Relaxed structures from a DFT study of the Al vacancy at the antiphase boundary on (110) in RuAl (Pm-3m)

They can include metastable forms and reference structures, such as a clean host or a free molecule. Learned potentials proposed many of the starting structures, and made any amorphous part.

A guest at one site (Al65Ru66), relaxed in r2SCAN:
131
Lattice="0 8.4377 0 -8.9495 0 0 -1.4916 0.5593 23.3739" pbc="T T T"
Ru -8.939 1.812 0.95
Ru -5.958 1.811 0.95
Al -4.468 3.923 0.95
Al -1.481 3.923 0.949
Ru -2.975 1.813 0.951
Al -7.449 3.924 0.953
Ru -8.94 6.033 0.951
Ru -5.958 6.033 0.951
Ru -2.975 6.031 0.951
Al -7.45 8.141 0.956
Al -4.462 8.142 0.959
Al -1.488 8.142 0.96
Al -7.447 1.82 3.063
Al -4.466 1.816 3.062
Al -1.48 1.815 3.061
Ru -8.943 3.925 3.064
Ru -5.952 3.926 3.064
Ru -2.972 3.926 3.06
Al -7.448 6.033 3.064
Al -4.465 6.037 3.062
Al -1.481 6.038 3.062
Ru -8.94 8.144 3.071
Ru -5.955 8.144 3.072
Ru -2.974 8.145 3.086
Ru -8.941 1.818 5.171
Ru -5.954 1.819 5.172
Ru -2.971 1.809 5.168
Al -7.448 3.927 5.167
Al -4.454 3.927 5.176
Al -1.492 3.927 5.176
Ru -8.942 6.037 5.17
Ru -5.953 6.037 5.171
Ru -2.972 6.051 5.171
Al -7.448 8.145 5.186
Al -4.493 8.146 5.221
Al -1.453 8.146 5.219
Al -7.449 1.826 7.257
Al -4.463 1.808 7.256
Al -1.482 1.808 7.256
Ru -8.942 3.928 7.28
Ru -5.953 3.928 7.281
Ru -2.973 3.93 7.31
Al -7.448 6.019 7.255
Al -4.473 6.045 7.264
Al -1.474 6.044 7.264
Ru -2.973 8.142 7.303
Ru -8.882 8.147 7.364
Ru -6.017 8.148 7.368
Al -7.447 3.963 9.313
Al -4.513 3.971 9.336
Al -1.433 3.97 9.336
Al -4.457 8.181 9.342
Al -1.485 8.183 9.342
Ru -8.912 1.83 9.442
Ru -5.982 1.826 9.441
Ru -2.973 1.847 9.467
Ru -2.972 6.049 9.465
Ru -8.884 6.088 9.474
Ru -6.016 6.092 9.476
Ru -7.451 2.343 11.532
Ru -4.48 2.353 11.558
Ru -1.478 2.354 11.559
Ru -7.451 6.547 11.563
Ru -4.479 6.585 11.565
Ru -1.475 6.584 11.565
Al -8.946 4.451 11.723
Al -5.96 4.451 11.724
Al -2.978 4.451 11.717
Al -8.925 8.664 11.679
Al -5.982 8.662 11.677
Al -2.977 8.674 11.726
Ru -7.452 8.697 13.736
Ru -4.477 8.708 13.747
Ru -1.478 8.707 13.748
Al -8.941 2.375 13.775
Al -5.964 2.375 13.776
Al -2.977 2.376 13.775
Ru -7.453 4.48 13.755
Ru -4.469 4.485 13.759
Ru -1.487 4.485 13.758
Al -8.947 6.595 13.786
Al -5.958 6.595 13.786
Al -2.978 6.6 13.78
Ru -7.455 2.37 15.873
Ru -4.471 2.369 15.876
Ru -1.488 2.368 15.876
Al -8.945 4.481 15.876
Al -5.963 4.481 15.876
Al -2.979 4.48 15.877
Ru -7.454 6.591 15.879
Ru -4.47 6.589 15.881
Ru -1.491 6.59 15.881
Al -8.943 8.7 15.869
Al -5.965 8.7 15.869
Al -2.98 8.701 15.866
Al -8.945 2.371 17.984
Al -5.963 2.372 17.984
Al -2.98 2.371 17.985
Ru -7.455 4.482 17.993
Ru -4.472 4.481 17.993
Ru -1.488 4.481 17.993
Al -8.946 6.59 17.987
Al -5.963 6.59 17.987
Al -2.98 6.59 17.989
Ru -7.456 8.701 17.991
Ru -4.473 8.7 17.99
Ru -1.489 8.7 17.989
Ru -7.454 2.374 20.1
Ru -4.471 2.375 20.1
Ru -1.487 2.375 20.1
Al -8.945 4.484 20.104
Al -5.962 4.483 20.104
Al -2.978 4.484 20.104
Ru -7.454 6.594 20.102
Ru -4.471 6.594 20.102
Ru -1.488 6.595 20.102
Al -8.945 8.702 20.104
Al -5.962 8.702 20.104
Al -2.979 8.702 20.103
Al -8.943 2.374 22.211
Al -5.959 2.374 22.212
Al -2.977 2.374 22.213
Ru -7.451 4.483 22.214
Ru -4.468 4.483 22.215
Ru -1.484 4.483 22.214
Al -8.943 6.593 22.213
Al -5.96 6.593 22.213
Al -2.976 6.592 22.213
Ru -7.451 8.702 22.217
Ru -4.468 8.702 22.217
Ru -1.487 8.703 22.216

A guest at one site (Al65Ru66, net moment 2.4 μB), relaxed in r2SCAN:
131
Lattice="0 8.4377 0 -8.9495 0 0 -1.4916 0.5593 23.3739" pbc="T T T"
Al -1.48 3.921 0.95
Ru -2.973 6.029 0.946
Al -4.469 8.14 0.946
Al -1.48 8.14 0.946
Ru -8.942 1.812 0.96
Ru -5.955 1.811 0.96
Ru -2.975 1.811 0.968
Al -7.449 3.923 0.952
Al -4.469 3.922 0.95
Ru -8.941 6.03 0.959
Ru -5.956 6.029 0.959
Al -7.449 8.139 0.95
Al -7.448 1.811 3.064
Al -4.487 1.812 3.097
Al -1.461 1.812 3.094
Ru -8.94 3.914 3.067
Ru -5.956 3.915 3.067
Ru -2.973 3.909 3.057
Al -7.448 6.03 3.065
Al -4.456 6.03 3.057
Al -1.491 6.03 3.057
Ru -8.942 8.145 3.061
Ru -5.953 8.144 3.061
Ru -2.973 8.151 3.05
Al -7.447 8.075 5.138
Ru -2.973 1.809 5.175
Al -4.461 3.906 5.164
Al -1.487 3.905 5.165
Al -7.449 3.964 5.156
Ru -8.96 6.026 5.169
Ru -5.936 6.026 5.169
Ru -2.973 6.024 5.175
Al -4.452 8.139 5.156
Al -1.496 8.138 5.156
Ru -8.855 1.798 5.274
Ru -6.044 1.8 5.277
Al -7.449 6.018 7.25
Ru -8.911 8.18 7.243
Ru -5.987 8.182 7.246
Al -4.436 1.806 7.283
Al -1.512 1.805 7.283
Ru -8.92 3.876 7.265
Ru -5.98 3.875 7.264
Ru -2.975 3.933 7.28
Al -4.499 6.022 7.266
Al -1.45 6.023 7.267
Ru -2.975 8.113 7.279
Al -7.447 3.938 9.313
Al -4.47 3.951 9.308
Al -1.478 3.952 9.309
Al -7.448 8.186 9.307
Al -4.478 8.165 9.301
Al -1.468 8.166 9.3
Ru -8.936 1.827 9.449
Ru -5.958 1.824 9.452
Ru -2.972 1.821 9.477
Ru -8.932 6.044 9.466
Ru -5.963 6.043 9.466
Ru -2.973 6.049 9.465
Ru -7.452 2.371 11.552
Ru -4.48 2.37 11.554
Ru -1.477 2.369 11.554
Ru -7.455 6.596 11.563
Ru -4.474 6.588 11.562
Ru -1.485 6.589 11.563
Al -8.942 4.468 11.723
Al -5.966 4.47 11.723
Al -2.978 4.465 11.724
Al -8.946 8.691 11.72
Al -5.961 8.69 11.718
Al -2.978 8.682 11.72
Al -8.942 2.39 13.781
Al -5.962 2.39 13.781
Al -2.978 2.388 13.781
Ru -7.452 4.499 13.762
Ru -4.47 4.496 13.759
Ru -1.486 4.495 13.76
Al -8.945 6.609 13.786
Al -5.96 6.609 13.786
Al -2.978 6.607 13.786
Ru -7.452 8.717 13.76
Ru -4.469 8.715 13.758
Ru -1.486 8.715 13.76
Ru -7.454 2.378 15.882
Ru -4.47 2.377 15.881
Ru -1.486 2.377 15.881
Al -8.945 4.49 15.881
Al -5.96 4.489 15.881
Al -2.979 4.489 15.88
Ru -7.453 6.597 15.884
Ru -4.47 6.597 15.884
Ru -1.488 6.596 15.884
Al -8.944 8.708 15.88
Al -5.961 8.709 15.88
Al -2.979 8.708 15.88
Al -8.945 2.378 17.991
Al -5.961 2.378 17.99
Al -2.979 2.378 17.99
Ru -7.454 4.488 17.997
Ru -4.47 4.488 17.997
Ru -1.488 4.488 17.996
Al -8.945 6.597 17.99
Al -5.961 6.597 17.991
Al -2.98 6.597 17.991
Ru -7.454 8.707 17.997
Ru -4.471 8.707 17.997
Ru -1.488 8.707 17.996
Ru -7.453 2.379 20.106
Ru -4.47 2.379 20.107
Ru -1.488 2.379 20.106
Al -8.944 4.487 20.105
Al -5.961 4.487 20.106
Al -2.978 4.488 20.106
Ru -7.454 6.598 20.104
Ru -4.47 6.598 20.108
Ru -1.486 6.598 20.105
Al -8.944 8.707 20.105
Al -5.961 8.706 20.106
Al -2.977 8.706 20.106
Al -8.943 2.374 22.221
Al -5.958 2.374 22.222
Al -2.978 2.374 22.223
Ru -7.452 4.483 22.214
Ru -4.468 4.483 22.216
Ru -1.484 4.482 22.214
Al -8.943 6.592 22.221
Al -5.964 6.593 22.218
Al -2.972 6.593 22.217
Ru -7.452 8.703 22.213
Ru -4.468 8.702 22.215
Ru -1.484 8.703 22.213

A guest at one site (Al65Ru66, net moment 5 μB), relaxed in r2SCAN:
131
Lattice="0 8.4377 0 -8.9495 0 0 -1.4916 0.5593 23.3739" pbc="T T T"
Ru -2.975 1.806 0.943
Ru -2.974 6.04 0.942
Al -7.45 8.143 0.942
Ru -8.947 1.806 0.958
Ru -5.951 1.806 0.957
Al -7.45 3.924 0.955
Al -4.462 3.924 0.95
Al -1.487 3.924 0.95
Ru -8.948 6.04 0.956
Ru -5.95 6.04 0.956
Al -4.487 8.143 0.979
Al -1.464 8.143 0.976
Al -7.448 1.878 3.011
Al -7.448 5.974 3.004
Ru -2.972 8.145 3.05
Al -4.456 1.813 3.056
Al -1.493 1.815 3.055
Ru -8.957 3.925 3.075
Ru -5.938 3.925 3.074
Ru -2.973 3.926 3.066
Al -4.455 6.039 3.055
Al -1.494 6.037 3.055
Ru -8.851 8.144 3.175
Ru -6.049 8.144 3.176
Ru -8.873 1.725 5.148
Ru -8.866 6.126 5.14
Ru -6.029 6.127 5.143
Ru -6.024 1.722 5.15
Ru -2.973 1.839 5.162
Al -7.447 3.921 5.159
Al -4.494 3.924 5.167
Al -1.454 3.926 5.167
Ru -2.974 6.015 5.162
Al -4.4 8.142 5.178
Al -1.546 8.142 5.178
Al -4.465 6.029 7.25
Al -1.482 6.03 7.249
Ru -8.919 8.149 7.211
Ru -5.973 8.148 7.216
Al -7.448 1.822 7.291
Al -4.459 1.816 7.253
Al -1.488 1.815 7.253
Ru -8.94 3.921 7.257
Ru -5.956 3.922 7.259
Ru -2.974 3.924 7.269
Al -7.449 6.024 7.288
Ru -2.974 8.138 7.295
Al -7.447 3.947 9.308
Al -4.457 3.949 9.308
Al -1.487 3.948 9.308
Al -7.447 8.165 9.29
Al -4.498 8.167 9.286
Al -1.446 8.166 9.284
Ru -8.938 1.831 9.469
Ru -5.955 1.832 9.47
Ru -2.971 1.819 9.475
Ru -8.939 6.038 9.466
Ru -5.956 6.037 9.466
Ru -2.972 6.06 9.476
Ru -7.454 2.36 11.568
Ru -4.47 2.358 11.57
Ru -1.488 2.358 11.571
Ru -7.454 6.579 11.565
Ru -4.472 6.578 11.567
Ru -1.488 6.58 11.568
Al -8.947 4.457 11.722
Al -5.961 4.456 11.722
Al -2.978 4.455 11.729
Al -8.943 8.674 11.724
Al -5.964 8.674 11.724
Al -2.979 8.671 11.718
Al -8.944 2.382 13.79
Al -5.961 2.382 13.79
Al -2.978 2.381 13.79
Ru -7.452 4.491 13.763
Ru -4.47 4.489 13.764
Ru -1.485 4.49 13.765
Al -8.944 6.601 13.789
Al -5.961 6.601 13.789
Al -2.979 6.6 13.789
Ru -7.452 8.709 13.764
Ru -4.469 8.708 13.762
Ru -1.486 8.708 13.762
Ru -7.454 2.373 15.887
Ru -4.47 2.373 15.887
Ru -1.487 2.372 15.887
Al -8.944 4.484 15.883
Al -5.961 4.484 15.884
Al -2.979 4.484 15.885
Ru -7.454 6.591 15.887
Ru -4.471 6.591 15.887
Ru -1.488 6.591 15.887
Al -8.945 8.703 15.884
Al -5.96 8.703 15.884
Al -2.98 8.703 15.883
Al -8.945 2.374 17.991
Al -5.963 2.375 17.993
Al -2.979 2.376 17.993
Ru -7.455 4.485 18
Ru -4.471 4.485 18.003
Ru -1.487 4.485 18
Al -8.945 6.594 17.991
Al -5.963 6.593 17.993
Al -2.979 6.593 17.993
Ru -7.454 8.704 18
Ru -4.471 8.704 18.003
Ru -1.489 8.704 18
Ru -7.455 2.378 20.105
Ru -4.47 2.379 20.107
Ru -1.486 2.378 20.105
Al -8.945 4.487 20.115
Al -5.966 4.487 20.112
Al -2.973 4.487 20.111
Ru -7.455 6.597 20.105
Ru -4.471 6.597 20.107
Ru -1.486 6.598 20.105
Al -8.944 8.705 20.112
Al -5.961 8.706 20.114
Al -2.98 8.706 20.115
Al -8.943 2.377 22.223
Al -5.963 2.376 22.214
Al -2.973 2.376 22.214
Ru -7.451 4.485 22.224
Ru -4.467 4.484 22.212
Ru -1.485 4.485 22.223
Al -8.943 6.593 22.223
Al -5.963 6.593 22.213
Al -2.974 6.594 22.213
Ru -7.449 8.704 22.221
Ru -4.47 8.704 22.229
Ru -1.487 8.703 22.22

A guest at one site (Al65Ru66, net moment 6.1 μB), relaxed in r2SCAN:
131
Lattice="0 8.4377 0 -8.9495 0 0 -1.4916 0.5593 23.3739" pbc="T T T"
Ru -8.87 1.712 0.945
Ru -6.03 1.708 0.949
Ru -2.974 1.837 0.945
Al -7.449 3.924 0.945
Al -4.494 3.923 0.942
Al -1.456 3.925 0.942
Ru -2.974 6.009 0.945
Ru -8.867 6.136 0.948
Al -4.389 8.142 0.944
Al -1.561 8.142 0.944
Ru -6.027 6.133 0.951
Ru -8.841 8.141 2.925
Ru -6.046 8.141 2.934
Ru -8.955 3.923 3.024
Ru -5.939 3.923 3.026
Ru -2.972 3.924 3.038
Al -4.457 1.813 3.056
Al -1.487 1.811 3.056
Al -7.448 1.878 3.102
Al -7.447 5.969 3.102
Al -4.456 6.036 3.057
Al -1.488 6.037 3.055
Ru -2.973 8.144 3.062
Al -7.448 3.926 5.149
Al -4.482 8.145 5.139
Al -1.461 8.145 5.135
Ru -8.945 1.811 5.151
Ru -5.949 1.81 5.151
Ru -2.973 1.811 5.161
Al -4.462 3.926 5.156
Al -1.483 3.926 5.155
Ru -8.945 6.047 5.15
Ru -5.949 6.047 5.151
Ru -2.972 6.044 5.161
Al -7.449 8.145 5.168
Al -7.449 1.81 7.246
Al -7.449 6.028 7.246
Al -4.466 1.81 7.255
Al -1.482 1.81 7.254
Ru -8.939 3.92 7.266
Ru -5.958 3.92 7.267
Ru -2.974 3.92 7.278
Al -4.466 6.027 7.254
Al -1.481 6.027 7.254
Ru -8.943 8.139 7.273
Ru -5.955 8.139 7.274
Ru -2.973 8.14 7.268
Al -7.447 3.952 9.305
Al -4.468 3.952 9.31
Al -1.478 3.952 9.309
Al -7.448 8.172 9.31
Al -4.461 8.171 9.31
Al -1.483 8.171 9.31
Ru -8.939 1.832 9.475
Ru -5.956 1.831 9.475
Ru -2.972 1.83 9.475
Ru -8.938 6.048 9.474
Ru -5.956 6.049 9.474
Ru -2.972 6.048 9.474
Ru -7.453 2.361 11.574
Ru -4.471 2.362 11.573
Ru -1.488 2.361 11.573
Ru -7.454 6.58 11.573
Ru -4.472 6.58 11.573
Ru -1.487 6.581 11.572
Al -8.945 4.457 11.73
Al -5.962 4.457 11.732
Al -2.979 4.458 11.731
Al -8.946 8.677 11.733
Al -5.961 8.677 11.732
Al -2.98 8.676 11.732
Al -8.945 2.382 13.792
Al -5.962 2.382 13.794
Al -2.977 2.383 13.794
Ru -7.453 4.49 13.771
Ru -4.469 4.491 13.773
Ru -1.486 4.491 13.77
Al -8.944 6.602 13.792
Al -5.962 6.601 13.794
Al -2.977 6.601 13.794
Ru -7.452 8.709 13.77
Ru -4.469 8.709 13.772
Ru -1.488 8.709 13.77
Ru -7.455 2.373 15.89
Ru -4.471 2.373 15.892
Ru -1.486 2.372 15.89
Al -8.946 4.485 15.895
Al -5.966 4.485 15.892
Al -2.974 4.485 15.892
Ru -7.455 6.592 15.89
Ru -4.471 6.591 15.893
Ru -1.486 6.593 15.89
Al -8.945 8.704 15.89
Al -5.961 8.704 15.893
Al -2.981 8.703 15.895
Al -8.946 2.376 18.002
Al -5.966 2.375 17.994
Al -2.976 2.374 17.995
Ru -7.454 4.484 18.011
Ru -4.47 4.484 18.003
Ru -1.488 4.484 18.011
Al -8.946 6.591 18.003
Al -5.966 6.591 17.995
Al -2.975 6.593 17.995
Ru -7.453 8.703 18.008
Ru -4.474 8.703 18.019
Ru -1.489 8.703 18.006
Ru -7.448 2.372 20.113
Ru -4.471 2.368 20.102
Ru -1.493 2.37 20.114
Al -8.945 4.485 20.119
Al -5.961 4.485 20.114
Al -2.979 4.485 20.115
Ru -7.448 6.602 20.114
Ru -4.471 6.604 20.102
Ru -1.493 6.602 20.115
Al -8.944 8.704 20.109
Al -5.989 8.704 20.139
Al -2.954 8.704 20.132
Al -8.943 2.426 22.169
Al -5.954 2.371 22.214
Al -2.984 2.374 22.212
Ru -7.438 4.483 22.237
Ru -4.469 4.484 22.221
Ru -1.497 4.483 22.237
Al -8.943 6.541 22.171
Al -5.955 6.596 22.214
Al -2.982 6.594 22.214
Ru -4.466 8.702 22.199
Ru -10.359 8.703 22.324
Ru -7.533 8.702 22.33

A guest at one site (Al65Ru66, net moment 6 μB), relaxed in r2SCAN:
131
Lattice="0 8.4377 0 -8.9495 0 0 -1.4916 0.5593 23.3739" pbc="T T T"
Ru -8.855 1.81 0.824
Ru -6.034 1.809 0.832
Al -4.461 3.922 0.943
Al -1.486 3.919 0.942
Ru -8.953 6.03 0.92
Ru -5.944 6.03 0.921
Ru -2.973 6.03 0.935
Al -4.458 8.141 0.945
Al -1.488 8.143 0.943
Ru -2.975 1.813 0.959
Al -7.449 3.975 0.986
Al -7.449 8.085 0.988
Al -4.488 1.815 3.032
Al -1.454 1.815 3.026
Ru -8.944 3.917 3.041
Ru -5.95 3.917 3.042
Al -7.448 6.034 3.045
Al -4.463 6.034 3.048
Al -1.482 6.033 3.049
Ru -8.945 8.15 3.042
Ru -5.949 8.15 3.042
Al -7.448 1.815 3.055
Ru -2.972 3.915 3.052
Ru -2.972 8.151 3.053
Ru -2.971 1.818 5.143
Ru -8.94 6.037 5.149
Ru -5.955 6.037 5.149
Ru -8.94 1.817 5.154
Ru -5.956 1.817 5.155
Al -7.448 3.927 5.155
Al -4.469 3.925 5.162
Al -1.478 3.926 5.162
Ru -2.974 6.036 5.157
Al -7.448 8.141 5.155
Al -4.468 8.144 5.163
Al -1.478 8.143 5.163
Al -4.464 1.808 7.249
Al -7.448 6.027 7.247
Al -1.479 6.027 7.25
Al -7.449 1.808 7.253
Al -1.484 1.808 7.25
Ru -8.94 3.919 7.281
Ru -5.958 3.919 7.28
Ru -2.974 3.919 7.279
Al -4.47 6.027 7.25
Ru -8.939 8.137 7.281
Ru -5.958 8.137 7.28
Ru -2.974 8.138 7.279
Al -7.447 3.952 9.318
Al -4.465 3.952 9.318
Al -1.481 3.952 9.318
Al -7.447 8.171 9.318
Al -4.465 8.171 9.318
Al -1.481 8.171 9.317
Ru -8.939 1.828 9.476
Ru -5.955 1.829 9.475
Ru -2.972 1.829 9.474
Ru -8.939 6.048 9.475
Ru -5.957 6.049 9.476
Ru -2.973 6.049 9.473
Ru -7.455 2.362 11.574
Ru -4.472 2.362 11.576
Ru -1.489 2.362 11.574
Ru -7.454 6.58 11.575
Ru -4.471 6.579 11.577
Ru -1.487 6.579 11.574
Al -8.946 4.457 11.732
Al -5.963 4.457 11.733
Al -2.978 4.457 11.732
Al -8.946 8.676 11.732
Al -5.963 8.677 11.732
Al -2.978 8.676 11.732
Al -8.944 2.383 13.797
Al -5.96 2.383 13.8
Al -2.98 2.383 13.801
Ru -7.454 4.491 13.769
Ru -4.47 4.491 13.771
Ru -1.485 4.491 13.769
Al -8.945 6.602 13.803
Al -5.964 6.601 13.8
Al -2.974 6.601 13.8
Ru -7.453 8.709 13.769
Ru -4.469 8.709 13.771
Ru -1.485 8.71 13.769
Ru -7.454 2.373 15.895
Ru -4.473 2.372 15.907
Ru -1.488 2.373 15.895
Al -8.945 4.487 15.895
Al -5.966 4.485 15.887
Al -2.976 4.484 15.887
Ru -7.454 6.591 15.901
Ru -4.47 6.592 15.893
Ru -1.489 6.591 15.901
Al -8.945 8.701 15.895
Al -5.966 8.703 15.888
Al -2.975 8.703 15.888
Al -8.945 2.376 17.995
Al -5.989 2.375 18.024
Al -2.956 2.375 18.018
Ru -7.448 4.478 18.008
Ru -4.472 4.477 17.997
Ru -1.495 4.478 18.008
Al -8.945 6.595 18.005
Al -5.962 6.595 18.001
Al -2.981 6.594 18.002
Ru -7.449 8.711 18.009
Ru -4.472 8.713 17.998
Ru -1.494 8.711 18.008
Ru -4.469 2.378 20.091
Al -8.945 4.543 20.062
Al -5.955 4.485 20.107
Al -2.986 4.488 20.105
Ru -7.44 6.598 20.13
Ru -4.471 6.599 20.115
Ru -1.5 6.598 20.129
Al -8.944 8.653 20.064
Al -5.958 8.709 20.108
Al -2.983 8.707 20.107
Ru -7.539 2.381 20.226
Ru -1.41 2.381 20.218
Al -5.882 2.375 22.212
Al -3.054 2.375 22.212
Ru -7.52 4.383 22.211
Ru -1.417 4.384 22.208
Ru -4.468 4.508 22.212
Al -8.942 6.594 22.212
Al -5.988 6.593 22.212
Al -2.947 6.595 22.212
Ru -4.468 8.68 22.211
Ru -10.365 8.804 22.212
Ru -7.518 8.803 22.216
